Relaxed surfaces of YNiSb (F-43m)

Miller indices refer to the conventional cell with roughly a = 6.3 Å. A slab's termination, or an adsorbate's site, needn't be the most stable one. Unless it was free, the lattice is the bulk crystal's, which may come from another functional.

A (100) slab (10 Ni, 10 Sb and 10 Y atoms), relaxed in r2SCAN:
30
Lattice="6.3301 0 0 0 6.3301 0 0 0 31.1252" pbc="T T F"
Ni 1.583 4.748 8.131
Sb 0.006 3.171 9.208
Sb 3.159 6.324 9.208
Y 6.26 0.07 9.255
Y 3.235 3.095 9.255
Ni 1.583 1.583 10.844
Ni 4.748 4.748 10.844
Sb 6.322 0.008 12.396
Y 0.009 3.174 12.397
Sb 3.173 3.157 12.396
Y 3.156 6.321 12.397
Ni 4.748 1.583 13.973
Ni 1.583 4.748 13.983
Y 0 0 15.563
Sb 3.166 0 15.563
Y 3.165 3.165 15.563
Sb 6.329 3.165 15.563
Ni 1.583 1.583 17.142
Ni 4.748 4.748 17.152
Y 3.156 0.009 18.728
Y 0.009 3.156 18.728
Sb 3.173 3.173 18.729
Sb 6.322 6.322 18.729
Ni 4.748 1.583 20.281
Ni 1.583 4.748 20.281
Sb 3.159 0.006 21.917
Sb 0.006 3.159 21.917
Y 3.235 3.235 21.87
Y 6.26 6.26 21.87
Ni 1.583 1.583 22.995

A (100) slab (5 Ni, 5 Sb and 5 Y atoms), relaxed in r2SCAN with the first 6 atoms held:
15
Lattice="4.476 0 0 0 4.476 0 0 0 29.5427" pbc="T T F"
Ni 2.238 0 12.398
Y 0 0 13.98
Sb 2.238 2.238 13.98
Ni 0 2.238 15.563
Sb 0 0 17.145
Y 2.238 2.238 17.145
Sb 2.238 2.238 7.649
Y 0 0 7.672
Ni 0 2.238 9.259
Sb 0 0 10.817
Y 2.238 2.238 10.818
Ni 2.238 0 18.686
Y 0 0 20.253
Sb 2.238 2.238 20.394
Ni 0 2.238 21.504

A (110) slab (7 Ni, 7 Sb and 7 Y atoms), relaxed in r2SCAN:
21
Lattice="4.476 0 0 0 6.3301 0 0 0 28.7281" pbc="T T F"
Sb 0 3.123 7.57
Y 0 6.309 7.674
Ni 2.238 1.609 7.866
Y 2.238 3.165 9.88
Ni 0 4.814 9.888
Sb 2.238 6.307 9.87
Y 0 0.006 12.124
Ni 2.238 1.573 12.136
Sb 0 3.166 12.129
Y 2.238 3.158 14.364
Ni 0 4.755 14.364
Sb 2.238 6.319 14.364
Y 0 0.006 16.604
Ni 2.238 1.573 16.592
Sb 0 3.166 16.6
Y 2.238 3.165 18.848
Ni 0 4.814 18.84
Sb 2.238 6.307 18.858
Ni 2.238 1.609 20.863
Y 0 6.309 21.054
Sb 0 3.123 21.158

A (210) slab (10 Ni, 10 Sb and 10 Y atoms), relaxed in r2SCAN with the first 12 atoms held:
30
Lattice="6.3301 0 0 -3.165 7.0772 0 0 0 28.7467" pbc="T T F"
Y 0 1.415 11.896
Sb 3.165 1.415 11.896
Ni 1.583 6.37 12.604
Sb 0 4.246 13.312
Y 3.165 4.246 13.312
Ni 1.583 2.123 14.02
Sb 0 0 14.727
Y 3.165 0 14.727
Ni -1.583 4.954 15.435
Y 0 2.831 16.143
Sb 3.165 2.831 16.143
Ni 4.748 0.708 16.85
Sb -0.111 6.973 7.611
Y 6.209 0.129 7.778
Ni 1.535 5.02 8.566
Y 3.236 2.729 9.002
Sb 0.073 2.87 9.052
Ni 1.543 0.703 9.809
Sb 3.186 5.624 10.459
Y -0.004 5.668 10.496
Ni 4.708 3.525 11.174
Sb 0.033 5.688 17.56
Y 3.179 5.655 17.565
Ni 1.548 3.549 18.229
Y 3.169 1.48 18.955
Sb 0.041 1.378 19.061
Ni -1.625 6.316 19.47
Y 0.064 4.278 20.332
Sb 3.171 4.372 20.529
Ni 4.771 2.419 20.729

A (310) slab (11 Ni, 11 Sb and 11 Y atoms), relaxed in r2SCAN:
33
Lattice="6.3301 0 0 0 10.0087 0 0 0 25.3087" pbc="T T F"
Sb 6.214 6.873 7.617
Y 3.045 7.108 7.743
Ni 4.837 1.801 8.048
Y 0.101 9.855 8.626
Sb 3.211 9.999 8.619
Ni 1.523 5.113 8.854
Sb 0.079 3.001 9.566
Y 3.196 2.985 9.67
Ni 4.697 7.984 9.686
Ni 1.587 0.996 10.659
Sb 3.179 6 10.653
Y 6.321 6 10.666
Sb 0.002 9.013 11.648
Ni 4.724 3.996 11.666
Y 3.162 9.013 11.659
Y 0.007 2.002 12.654
Sb 3.171 2.002 12.654
Ni 1.594 7.006 12.654
Ni 4.724 0.007 13.643
Y 3.162 4.999 13.65
Sb 0.002 4.999 13.661
Y 6.321 8.012 14.643
Ni 1.587 3.008 14.65
Sb 3.179 8.012 14.655
Y 3.196 1.019 15.639
Ni 4.697 6.028 15.623
Sb 0.079 1.002 15.743
Ni 1.523 8.899 16.455
Sb 3.211 4.014 16.69
Y 0.101 4.157 16.683
Ni 4.837 2.202 17.261
Y 3.045 6.904 17.566
Sb 6.214 7.139 17.692
